Relaxed structures from a DFT study of interstitial C near the interface of SiO2 on the polar faces of 4H-SiC

They can include metastable forms and reference structures, such as a clean host or a free molecule. Learned potentials proposed many of the starting structures, and made any amorphous part.

A periodic cell (C183H16O126Si240, charge +2), relaxed in HSE06:
565
Lattice="10.6704 11.089 0 -11.524 11.089 0 -0.8096 0.6209 25.9901" pbc="T T T"
Si 0.554 3.552 0.211
C 1.912 2.345 0.528
C 4.048 4.638 0.522
C 3.62 15.715 0.509
C -1.164 3.018 0.613
C 4.495 12.706 0.649
C 2.732 18.709 0.625
C -4.95 6.851 0.709
C 6.139 6.857 0.713
C 3.124 7.588 0.672
C -2.83 9.022 0.707
C 8.253 9.027 0.7
C -8.794 10.564 0.737
C 10.406 11.202 0.731
C -3.569 12.128 0.74
C -6.601 12.719 0.652
C 0.53 16.384 0.725
C -1.888 6.025 0.767
C 0.183 8.251 0.831
C -5.802 9.813 0.78
C 5.277 9.798 0.786
C 2.302 10.539 0.774
C -0.68 11.187 0.777
C 7.483 12.104 0.755
C 1.451 13.46 0.766
C -1.518 14.132 0.801
C -4.499 14.973 0.789
C 6.586 14.968 0.798
C -2.35 17.155 0.803
C -0.255 19.377 0.797
Si -7.907 13.99 1.202
Si 3.19 13.979 1.236
Si 2.312 16.936 1.173
C 1.018 5.157 1.266
Si 2.859 5.859 1.315
Si -3.25 7.311 1.328
Si -6.233 8.082 1.331
Si -4.073 10.323 1.276
Si 7.006 10.306 1.286
Si -10.088 11.76 1.322
Si -5.776 16.218 1.313
Si 5.288 16.212 1.303
Si 1.458 19.906 1.333
Si -2.368 4.301 1.354
Si 4.867 8.076 1.352
Si 1.884 8.816 1.383
Si -1.132 9.495 1.393
Si -7.076 11.038 1.356
Si 4.017 11.035 1.371
Si 1.023 11.745 1.391
Si 9.195 12.452 1.433
Si -4.933 13.259 1.359
Si 6.139 13.254 1.377
Si 0.173 14.664 1.392
Si -2.788 15.406 1.396
Si -0.662 17.672 1.436
Si -3.678 18.408 1.353
Si -1.556 20.586 1.359
Si -0.288 6.61 1.514
Si -1.899 12.449 1.51
C 0.817 4.346 2.279
C -7.914 13.998 3.148
C 2.316 16.937 3.124
C -2.359 4.358 3.242
C 2.821 5.886 3.227
C -3.221 7.318 3.221
C -6.228 8.077 3.213
C 4.886 8.092 3.234
C -4.07 10.316 3.192
C 7.029 10.324 3.195
C -7.073 11.044 3.234
C 4.028 11.041 3.248
C -10.058 11.796 3.214
C -4.932 13.242 3.24
C 3.187 13.989 3.164
C -5.789 16.21 3.212
C 5.288 16.203 3.199
C -3.65 18.417 3.235
C 1.473 19.907 3.22
C -1.529 20.626 3.242
C -1.499 1.422 3.282
C -0.248 6.622 3.349
C 1.9 8.813 3.26
C -1.106 9.537 3.271
C 1.036 11.761 3.268
C -1.927 12.483 3.341
C 6.156 13.249 3.253
C 0.189 14.701 3.267
C -2.788 15.451 3.266
C -0.653 17.669 3.287
C 0.632 3.65 3.352
Si -4.517 8.576 3.831
Si 6.601 8.587 3.848
Si -6.193 14.481 3.849
Si 1.908 15.22 3.825
Si 4.008 17.437 3.827
Si 1.064 18.168 3.849
Si 0.185 1.837 3.926
Si 2.518 4.188 3.932
Si -3.686 5.606 3.852
Si 4.509 6.382 3.889
Si 1.505 7.107 3.911
Si -1.548 7.853 3.927
Si -7.497 9.312 3.863
Si 3.609 9.322 3.888
Si 0.61 10.043 3.901
Si -2.383 10.766 3.909
Si 8.722 10.761 3.883
Si -5.359 11.52 3.864
Si 5.735 11.524 3.873
Si -8.339 12.273 3.854
Si 2.751 12.275 3.866
Si -0.221 12.992 3.93
Si -3.224 13.73 3.897
Si 7.856 13.728 3.891
Si 4.867 14.482 3.855
Si -1.078 15.939 3.896
Si -4.072 16.691 3.865
Si -1.943 18.902 3.885
Si 0.186 21.123 3.861
Si -0.78 4.971 3.988
C -3.658 5.602 5.74
C -4.511 8.57 5.729
C 6.594 8.579 5.741
C -6.213 14.479 5.745
C 4.88 14.478 5.748
C 1.914 15.222 5.733
C -4.078 16.694 5.75
C 4.021 17.44 5.725
C 1.064 18.173 5.74
C 0.2 1.916 5.774
C 2.354 4.141 5.775
C -0.662 4.867 5.807
C 4.472 6.361 5.767
C 1.493 7.086 5.782
C -1.524 7.825 5.793
C -7.494 9.313 5.752
C 3.607 9.313 5.774
C -10.477 10.048 5.754
C 0.616 10.039 5.787
C -2.379 10.764 5.784
C 8.725 10.775 5.761
C -5.359 11.512 5.751
C 5.739 11.514 5.757
C -8.343 12.274 5.751
C 2.753 12.269 5.764
C -0.229 12.994 5.799
C -3.23 13.73 5.772
C 7.868 13.732 5.764
C -1.082 15.947 5.769
C -1.939 18.91 5.763
Si 0.639 3.636 6.401
Si -2.396 4.364 6.396
Si 2.778 5.875 6.424
Si -0.22 6.612 6.408
Si -3.245 7.337 6.376
Si -6.218 8.073 6.371
Si 4.895 8.089 6.398
Si -9.192 8.807 6.384
Si 1.908 8.821 6.415
Si -1.093 9.551 6.419
Si -4.087 10.283 6.4
Si 7.016 10.291 6.399
Si -7.06 11.029 6.391
Si 4.034 11.039 6.403
Si -10.039 11.764 6.404
Si 1.052 11.77 6.415
Si -1.947 12.494 6.393
Si 9.143 12.495 6.389
Si -4.935 13.23 6.383
Si 6.149 13.234 6.383
Si -7.894 13.975 6.414
Si 3.179 13.99 6.395
Si 0.212 14.726 6.385
Si -2.793 15.457 6.379
Si -5.781 16.208 6.382
Si 5.292 16.208 6.365
Si 2.331 16.941 6.384
Si -0.643 17.677 6.37
Si -3.655 18.427 6.368
Si -1.514 20.633 6.392
C -5.374 5.121 8.241
C -3.241 7.34 8.241
C -2.792 15.453 8.25
C -0.639 17.68 8.241
C -3.66 18.431 8.236
C 0.645 3.638 8.259
C -2.37 4.366 8.256
C 2.763 5.853 8.298
C -0.214 6.593 8.263
C -6.213 8.073 8.26
C 4.891 8.078 8.278
C -9.193 8.808 8.269
C 1.908 8.809 8.292
C -1.088 9.546 8.292
C -4.086 10.287 8.285
C 7.018 10.292 8.284
C -7.064 11.03 8.281
C 4.035 11.032 8.291
C -10.046 11.771 8.283
C 1.052 11.769 8.297
C -1.948 12.488 8.259
C 9.152 12.491 8.25
C -4.943 13.221 8.259
C 6.154 13.225 8.258
C -7.908 13.981 8.293
C 3.185 13.983 8.287
C 0.218 14.726 8.258
C -5.793 16.206 8.252
C 2.33 16.94 8.276
C -1.512 20.636 8.271
Si -1.941 6.126 8.837
Si -4.527 14.951 8.843
Si 6.557 14.955 8.844
Si -2.359 17.211 8.827
Si -1.059 3.113 8.856
Si 1.054 5.357 8.927
Si -4.939 6.839 8.895
Si -7.911 7.574 8.915
Si 3.193 7.582 8.935
Si 0.198 8.316 8.918
Si -2.804 9.055 8.911
Si -5.791 9.79 8.924
Si 5.312 9.798 8.932
Si -8.766 10.529 8.914
Si 2.332 10.536 8.928
Si -11.762 11.274 8.908
Si -0.665 11.278 8.919
Si -3.649 12.013 8.921
Si 7.447 12.017 8.92
Si -6.636 12.743 8.949
Si 4.454 12.751 8.947
Si -9.612 13.496 8.932
Si 1.482 13.5 8.932
Si -1.482 14.202 8.854
Si -7.483 15.705 8.932
Si 3.603 15.706 8.921
Si 0.625 16.443 8.913
Si -5.355 17.93 8.898
Si -0.229 19.398 8.898
Si -3.225 20.144 8.904
C -1.044 3.1 10.707
C -1.936 6.126 10.676
C -1.47 14.187 10.709
C -4.539 14.94 10.687
C 6.555 14.943 10.686
C -2.36 17.215 10.669
C 1.053 5.348 10.823
C -4.934 6.836 10.784
C -7.905 7.574 10.815
C 3.196 7.576 10.827
C 0.194 8.302 10.797
C -2.803 9.05 10.797
C -5.789 9.789 10.822
C 5.312 9.793 10.827
C -8.77 10.531 10.796
C 2.328 10.532 10.807
C -11.765 11.282 10.792
C -0.668 11.281 10.803
C -3.645 12.016 10.825
C 7.453 12.02 10.823
C -9.615 13.505 10.827
C 1.481 13.505 10.831
C -7.483 15.703 10.827
C 3.611 15.704 10.822
C 0.625 16.437 10.816
C -5.356 17.925 10.786
C -0.233 19.391 10.783
C -3.227 20.141 10.792
C -6.642 12.743 10.867
C 4.454 12.747 10.868
Si -2.367 4.36 11.096
Si -2.789 15.448 11.094
Si -5.328 5.099 11.393
Si -0.259 6.567 11.404
Si -3.218 7.305 11.393
Si -9.201 8.805 11.416
Si 1.897 8.807 11.427
Si -1.085 9.55 11.402
Si -4.078 10.285 11.442
Si 7.023 10.287 11.442
Si -10.052 11.769 11.407
Si 1.045 11.772 11.415
Si -5.748 16.187 11.393
Si -0.683 17.656 11.396
Si -3.639 18.394 11.388
Si -1.509 20.638 11.393
Si -1.51 1.431 11.457
Si 0.603 3.627 11.462
Si 2.767 5.85 11.46
Si -6.198 8.066 11.466
Si 4.905 8.068 11.47
Si -7.076 11.002 11.482
Si 4.022 11.006 11.485
Si -1.937 12.521 11.461
Si -4.916 13.257 11.456
Si 6.179 13.259 11.456
Si -7.921 13.994 11.504
Si 3.173 13.997 11.506
Si 0.177 14.717 11.461
Si 2.337 16.939 11.455
C -2.357 4.339 12.816
C -2.783 15.43 12.815
C -5.279 5.083 13.267
C -0.286 6.534 13.297
C -3.197 7.27 13.281
C -9.219 8.8 13.287
C 1.878 8.8 13.294
C -1.082 9.56 13.265
C -4.077 10.281 13.324
C 7.022 10.284 13.325
C -10.047 11.771 13.259
C 1.049 11.77 13.267
C -5.703 16.174 13.265
C -0.711 17.624 13.291
C -3.621 18.362 13.278
C -1.506 20.651 13.257
C -1.513 1.455 13.426
C 0.564 3.629 13.405
C 2.786 5.863 13.356
C -6.178 8.057 13.402
C 4.922 8.06 13.404
C -7.078 10.982 13.399
C 4.018 10.984 13.399
C -1.942 12.544 13.432
C -4.902 13.269 13.381
C 6.194 13.269 13.382
C 0.137 14.718 13.409
C 2.358 16.951 13.355
C -7.94 14.013 13.457
C 3.155 14.014 13.462
Si -0.904 4.795 13.845
Si -3.459 5.438 13.791
Si -1.502 7.816 13.846
Si -1.329 15.886 13.844
Si -3.883 16.529 13.79
Si -1.926 18.907 13.84
Si -2.742 2.883 13.875
Si -6.542 6.3 13.923
Si 4.559 6.302 13.92
Si 1.421 7.075 13.895
Si -10.479 10.049 13.878
Si 0.617 10.049 13.885
Si -2.369 10.777 13.932
Si 8.731 10.777 13.928
Si -3.167 13.974 13.876
Si 0.994 18.164 13.892
Si 0.226 1.876 13.991
Si 2.249 4.198 14.034
Si -4.434 8.528 13.959
Si 6.668 8.53 13.959
Si -7.543 9.216 14.034
Si 3.557 9.22 14.033
Si -5.354 11.518 13.962
Si 5.74 11.519 13.963
Si -8.362 12.238 13.96
Si 2.733 12.239 13.967
Si -0.202 12.965 13.997
Si -6.173 14.507 13.959
Si 4.921 14.506 13.962
Si 1.819 15.289 14.042
C -2.377 4.409 15.131
C -2.803 15.501 15.131
H 1.257 7.145 15.341
H 0.833 18.236 15.338
O -6.302 6.161 15.549
O 4.802 6.165 15.544
O -1.559 7.943 15.474
O -10.427 10.216 15.52
O 0.666 10.212 15.527
O -1.978 19.035 15.467
O 0.428 1.659 15.648
O 1.997 4.482 15.645
O -4.106 8.56 15.587
O 6.999 8.561 15.585
O -7.774 8.933 15.647
O 3.327 8.944 15.646
O -2.365 10.51 15.56
O 8.739 10.512 15.556
O -5.455 11.517 15.575
O 5.617 11.518 15.575
O -8.573 12.118 15.587
O 2.522 12.114 15.595
O -6.007 14.721 15.585
O 5.083 14.719 15.589
O 0.001 12.745 15.654
O 1.563 15.575 15.654
Si -2.612 9 16.126
Si -3.029 20.09 16.122
H -2.394 4.449 16.215
Si -9.997 11.633 16.214
Si 1.098 11.627 16.223
H -2.821 15.542 16.216
Si -6.332 16.007 16.514
Si 4.754 16.002 16.52
H -0.7 1.752 17.084
Si 2.406 5.138 17.076
O 2.442 6.75 17.068
Si -8.028 8.24 17.109
Si 3.08 8.242 17.103
Si -5.294 11.819 17.139
Si 5.785 11.818 17.137
H -1.115 12.848 17.091
Si 1.967 16.221 17.093
O 2.006 17.835 17.085
O -4.059 12.838 17.316
O 7.012 12.851 17.293
O -7.641 15.666 17.394
O 3.447 15.659 17.402
O -5.248 16.366 17.647
O -4.832 5.268 17.657
O -2.351 8.935 17.693
O -6.623 12.539 17.729
O -2.763 20.021 17.688
O -6.575 8.181 17.798
O 4.538 8.173 17.779
O 6.079 10.387 17.847
O -9.882 11.491 17.813
O 1.209 11.474 17.823
O 4.457 12.519 17.756
O -1.095 1.517 17.933
O -5.03 10.388 17.86
O -1.494 12.621 17.949
O -9.026 9.094 18.054
O 2.083 9.084 18.058
O 1.508 4.589 18.3
O 1.077 15.667 18.324
Si -2.909 13.223 18.381
Si 8.165 13.222 18.357
O -2.395 3.754 18.485
O -2.813 14.844 18.509
Si -5.526 9.057 18.64
Si 5.585 9.051 18.621
O -2.158 6.46 18.691
O -2.573 17.542 18.688
Si -2.716 7.966 18.927
Si -9.625 10.316 18.927
Si 1.472 10.298 18.935
Si -3.128 19.048 18.92
O -4.325 8.055 19.043
O -4.738 19.144 19.032
Si -6.955 13.298 19.122
Si 4.124 13.285 19.148
Si -5.223 5.017 19.25
O -8.515 13.686 19.238
Si -5.641 16.121 19.241
O 2.564 13.68 19.27
O -6.03 14.566 19.4
O 5.055 14.552 19.411
Si -2.408 5.048 19.457
Si -2.828 16.142 19.476
Si 1.899 3.694 19.602
Si 1.459 14.783 19.641
H -6.268 5.913 19.735
O 0.078 9.977 19.677
O 7.722 12.515 19.748
H -6.693 17.014 19.718
O -0.358 21.101 19.657
O -3.339 12.518 19.774
O 4.864 9.542 19.966
O -6.232 9.55 19.994
O 0.546 2.961 20.105
O -3.872 5.203 20.127
O -8.588 10.659 20.146
O -4.3 16.31 20.127
O 2.507 10.638 20.155
O 0.107 14.077 20.182
O -2.051 8.558 20.262
O -6.557 12.247 20.273
O 4.522 12.236 20.303
O -2.457 19.634 20.254
O -1.3 4.809 20.604
O -1.74 15.917 20.642
Si 4.054 10.739 20.654
Si -7.043 10.764 20.654
O 2.442 4.642 20.836
Si -1.009 9.648 20.822
Si -1.435 20.748 20.803
O 2.009 15.728 20.87
Si -0.497 3.536 21.204
Si 8.233 12.215 21.24
O -1.843 10.942 21.32
O 9.217 10.93 21.296
Si -2.836 12.223 21.27
Si -0.939 14.663 21.281
O -1.538 2.41 21.675
O -1.971 13.519 21.733
O 1.024 6.646 21.781
O 0.621 17.764 21.753
Si 1.649 5.191 22.139
O -0.269 8.956 22.099
O -0.665 20.089 22.074
O 4.52 10.622 22.206
O -6.598 10.692 22.215
O -4.159 11.995 22.204
O 6.916 12.012 22.189
Si 1.223 16.313 22.162
O 0.438 4.126 22.404
O -0.014 15.285 22.483
Si -0.238 18.7 22.749
Si 0.122 7.553 22.764
Si -5.467 11.512 23.045
Si 5.608 11.505 23.028
O -1.238 6.703 23.122
O -1.563 17.866 23.211
O 2.514 5.446 23.496
O 2.101 16.57 23.503
O 4.753 12.637 23.771
O -6.253 12.662 23.845
O -2.719 4.39 23.982
O 0.71 18.959 24.047
O 1.026 7.784 24.119
O -2.717 15.55 24.132
O 3.671 14.767 24.249
O -1.558 1.987 24.277
Si -1.715 5.677 24.259
O -6.035 5.979 24.328
O 3.845 8.098 24.313
O -7.163 8.189 24.285
O -4.395 8.2 24.334
O 6.618 8.246 24.295
O -8.779 10.079 24.311
O -4.953 10.606 24.275
O 6.157 10.662 24.288
O -11.123 11.358 24.311
O -8.85 12.625 24.336
O -1.776 13.12 24.341
O -7.414 14.776 24.267
O -6.452 17.062 24.326
O -2.818 21.419 24.346
O 2.28 10.016 24.351
O -2.398 10.369 24.36
O -0.023 11.24 24.354
O 2.206 12.606 24.384
Si -1.949 16.963 24.481
Si 3.237 16.246 24.607
Si -7.855 16.257 24.592
Si -7.416 13.269 24.748
Si 3.648 13.262 24.741
O -0.337 4.959 24.796
Si -5.79 7.5 24.831
Si 5.276 7.5 24.834
Si -8.675 8.534 24.76
Si 2.343 8.471 24.788
Si -3.792 9.661 24.839
Si 7.286 9.663 24.832
Si -2.603 3.05 24.929
Si -9.615 11.31 24.875
Si 1.475 11.277 24.917
Si -1.483 11.627 24.901
Si 9.579 11.625 24.854
Si -2.737 14.209 25.066
O -2.405 6.674 25.35
O 6.788 13.177 25.344
O -0.547 16.744 25.309
O -4.081 13.223 25.361
O -2.982 17.863 25.363
H -10.152 13.762 25.491
H -0.655 8.817 25.728
H -6.637 10.442 25.676
H 4.443 10.428 25.682
H 0.558 14.089 25.662
H -5.281 15.59 25.685
H 5.784 15.579 25.693
H -1.084 19.943 25.693
